Relaxed surfaces of CoCd7Cr22S40 (Cm)

Miller indices refer to the conventional cell with roughly a = 12.5 Å, b = 7.2 Å, c = 29.6 Å, beta = 81.9°. A slab's termination, or an adsorbate's site, needn't be the most stable one. Unless it was free, the lattice is the bulk crystal's, which may come from another functional.

A (001) slab (7 Cd, 1 Co, 22 Cr and 40 S atoms, net moment 65 μB), relaxed in r2SCAN with the first 48 atoms held:
70
Lattice="7.198 0 0 -3.5588 6.2566 0 0 0 42.9528" pbc="T T F"
S 3.538 0.177 11.569
S 1.869 3.1 11.56
S 5.234 3.094 11.569
Co -0.044 4.212 12.327
Cr 3.543 2.126 13.048
Cd 7.135 0.037 13.812
S 1.953 1.219 14.601
S 5.118 1.21 14.61
S 3.545 3.957 14.601
S -0.052 4.217 14.647
Cr 3.525 0.033 15.963
Cr 1.735 3.177 15.963
Cr 5.353 3.177 15.963
S 3.541 2.127 17.191
S -0.056 2.386 17.37
S -1.629 5.134 17.358
S 1.538 5.126 17.37
Cd 7.113 0.05 18.227
Cr -0.055 4.219 18.952
Cd 3.534 2.131 19.679
S -1.649 3.31 20.532
S 1.521 3.302 20.544
S -0.053 6.054 20.532
S 7.105 0.054 20.718
Cr -0.075 2.139 21.94
Cr -1.853 5.264 21.938
Cr 1.743 5.265 21.94
S -0.058 4.221 23.166
S 1.503 0.964 23.343
S 5.524 0.974 23.338
S 3.544 4.474 23.343
Cd 3.511 2.145 24.205
Cr 7.107 0.053 24.919
Cd -0.049 4.215 25.667
S -0.088 1.878 26.493
S -2.077 5.395 26.515
S 1.963 5.404 26.493
S 3.478 2.164 26.703
Cr 1.697 1.083 27.905
Cr 5.273 1.12 27.887
Cr 3.536 4.246 27.905
S 6.994 0.118 29.27
S 3.561 0.205 29.295
S 5.221 3.06 29.295
S 1.778 3.153 29.305
Cr -0.127 2.167 30.708
Cr 3.472 2.167 30.708
Cr 1.692 5.296 30.708
Cr 7.155 0.025 7.337
Cd -0.014 4.195 8.617
S -0.057 1.86 8.755
S -2.036 5.371 8.776
S 1.994 5.386 8.755
S 3.543 2.126 8.904
Cr 1.775 1.098 10.167
Cr 5.307 1.1 10.165
Cr 3.562 4.171 10.167
S 7.135 0.036 11.347
S 5.215 1.154 32.007
S -0.021 4.199 32.035
S 1.703 1.27 32.057
S 3.377 4.149 32.057
Cr 1.663 3.219 33.539
Cr 3.407 0.074 33.64
Cr 5.259 3.258 33.64
Cd 7.018 0.105 34.435
S 3.468 2.17 34.746
S -0.155 2.475 34.884
S -1.689 5.169 34.92
S 1.412 5.168 34.884
